Relaxed structures: Fm-3m PbSe(110) on P42/nmc HfO2(100)

2 cells of PbSe(110) on 3 of HfO2(100), with [001] along [011]; the film is strained by +2.7% and +0.5% in the plane and −1.1% along its normal. The learned potential PET-MAD placed the film on the substrate, for up to three pairs of terminations. DFT then relaxed up to 6 Å on each side of the interface, with the rest of the substrate held and the rest of the film rigid, and the same atoms of each slab alone.

The interface (33 Hf, 66 O, 22 Pb and 22 Se atoms), relaxed in r2SCAN+rVV10:
143
Lattice="3.5642 5.1523 0 -7.1284 5.1523 0 0 0 56" pbc="T T F"
O -5.347 6.063 7.007
O -1.782 6.063 7.007
O 1.782 6.063 7.007
O -1.783 3.343 7.072
O 1.781 3.343 7.072
O -1.783 8.495 7.072
Hf -0.001 2.046 7.347
Hf -3.565 7.199 7.347
Hf -0.001 7.199 7.347
Hf -5.346 4.676 8.611
Hf -1.782 4.676 8.611
Hf 1.782 4.676 8.611
O 0.001 0.693 8.859
O -3.565 3.313 8.906
O -0.001 3.313 8.906
O -3.563 5.846 8.859
O 0.001 5.846 8.859
O -3.565 8.465 8.906
O -5.348 4.135 10.672
O -1.784 4.135 10.672
O 1.78 4.135 10.672
O -1.782 1.568 10.828
Hf 0.002 2.522 10.838
O -5.346 6.72 10.828
O -1.782 6.72 10.828
Hf -3.562 7.675 10.838
Hf 0.002 7.675 10.838
O 0 1.038 12.511
O -3.564 3.615 12.511
O 0 3.614 12.511
Hf -5.346 5.152 12.511
Hf -1.782 5.152 12.511
Hf 1.782 5.152 12.511
O -3.564 6.191 12.511
O 0 6.191 12.511
O -3.564 8.767 12.511
O -1.782 1.538 14.293
Hf -3.564 2.576 14.293
Hf 0 2.576 14.293
O -5.346 4.114 14.293
O -1.782 4.114 14.293
O 1.782 4.114 14.293
O -5.346 6.69 14.293
O -1.782 6.69 14.293
Hf -3.564 7.728 14.293
O 0 1.038 16.075
O -3.564 3.615 16.075
O 0 3.614 16.075
Hf -5.346 5.152 16.075
Hf -1.782 5.152 16.075
Hf 1.782 5.152 16.075
O -3.564 6.191 16.075
O 0 6.191 16.075
O -3.564 8.767 16.075
O -1.782 1.538 17.858
Hf -3.564 2.576 17.858
Hf 0 2.576 17.858
O -5.346 4.114 17.858
O -1.782 4.114 17.858
O 1.782 4.114 17.858
O -5.346 6.69 17.858
O -1.782 6.69 17.858
Hf -3.564 7.728 17.858
O 0 1.038 19.64
O -3.564 3.615 19.64
O 0 3.614 19.64
Hf -5.346 5.152 19.64
Hf -1.782 5.152 19.64
Hf 1.782 5.152 19.64
O -3.564 6.191 19.64
O 0 6.191 19.64
O -3.564 8.767 19.64
O -1.77 1.573 21.305
Hf 0.004 7.655 21.32
Hf 0.007 2.537 21.358
O -5.342 6.727 21.384
O -1.791 6.699 21.38
Hf -3.555 7.711 21.358
O -1.742 4.121 21.451
O 1.808 4.145 21.469
O -5.428 4.155 21.451
O -3.647 3.456 23.138
O 0.068 6.006 23.178
O -0.065 0.858 23.296
O 0.068 3.449 23.269
O -3.582 5.946 23.291
O -3.544 8.57 23.28
Hf 1.807 4.826 23.441
Hf -1.777 4.86 23.399
Hf -5.385 4.845 23.471
Hf -0.005 7.396 24.711
Hf -0.034 2.27 24.906
O -1.86 3.525 24.907
Hf -3.549 7.281 24.879
O -1.714 6.242 24.98
O -5.405 6.276 25.042
O 1.855 3.595 25.112
O -1.702 8.726 25.116
O 1.725 6.22 25.186
Pb 1.97 4.729 27.151
Se -0.224 3.083 27.645
Se -3.448 7.083 27.607
Pb -5.065 3.915 27.837
Se 0.068 7.334 29.614
Pb -1.684 4.99 29.655
Pb -5.459 7.415 29.84
Se -3.348 10.08 29.892
Se -0.031 3.73 31.833
Se -3.445 6.147 31.902
Pb 1.817 6.218 31.897
Pb -1.682 8.664 31.866
Pb -1.692 4.881 34.053
Pb -5.256 7.458 34.053
Se 0.09 7.458 34.053
Se -3.474 10.034 34.053
Se 0.09 3.593 36.202
Se -3.474 6.17 36.202
Pb 1.872 6.169 36.202
Pb -1.692 8.746 36.202
Pb -1.692 4.881 38.35
Pb -5.256 7.458 38.35
Se 0.09 7.458 38.35
Se -3.474 10.034 38.35
Se 0.09 3.593 40.498
Se -3.474 6.17 40.498
Pb 1.872 6.169 40.498
Pb -1.692 8.746 40.498
Pb -1.692 4.881 42.647
Pb -5.256 7.458 42.647
Se 0.09 7.458 42.647
Se -3.474 10.034 42.647
Se 0.148 3.684 44.705
Pb 1.807 6.065 44.708
Se -3.416 6.26 44.705
Pb -1.757 8.641 44.708
Pb -1.721 4.85 47.095
Pb -5.285 7.426 47.095
Se 0.038 7.403 47.081
Se -3.527 9.979 47.081
Pb -1.609 1.165 48.973
Se -0.014 3.443 49.012
Pb -5.173 3.741 48.973
Se -3.578 6.019 49.012

The strained slab of Fm-3m PbSe(110) alone (22 Pb and 22 Se atoms), relaxed in r2SCAN+rVV10:
44
Lattice="3.5642 5.1523 0 -7.1284 5.1523 0 0 0 34.56" pbc="T T F"
Se 0.142 3.676 6.612
Se -3.422 6.252 6.612
Pb 1.74 5.935 6.67
Pb -1.825 8.511 6.67
Pb -1.724 4.826 8.541
Pb -5.288 7.403 8.541
Se 0.102 7.433 8.566
Se -3.463 10.009 8.566
Se 0.165 3.701 10.901
Pb 1.819 6.054 10.926
Se -3.399 6.277 10.901
Pb -1.746 8.63 10.926
Pb -1.672 4.889 12.99
Pb -5.236 7.465 12.99
Se 0.11 7.465 12.99
Se -3.454 10.041 12.99
Se 0.11 3.601 15.139
Se -3.454 6.177 15.139
Pb 1.893 6.177 15.139
Pb -1.672 8.753 15.139
Pb -1.672 4.889 17.287
Pb -5.236 7.465 17.287
Se 0.11 7.465 17.287
Se -3.454 10.041 17.287
Se 0.11 3.601 19.435
Se -3.454 6.177 19.435
Pb 1.893 6.177 19.435
Pb -1.672 8.753 19.435
Pb -1.672 4.889 21.584
Pb -5.236 7.465 21.584
Se 0.11 7.465 21.584
Se -3.454 10.041 21.584
Se 0.168 3.692 23.642
Pb 1.827 6.073 23.645
Se -3.396 6.268 23.642
Pb -1.737 8.649 23.645
Pb -1.701 4.857 26.032
Pb -5.265 7.434 26.032
Se 0.058 7.411 26.018
Se -3.506 9.987 26.018
Pb -1.588 1.173 27.91
Se 0.006 3.451 27.949
Pb -5.153 3.749 27.91
Se -3.558 6.027 27.949
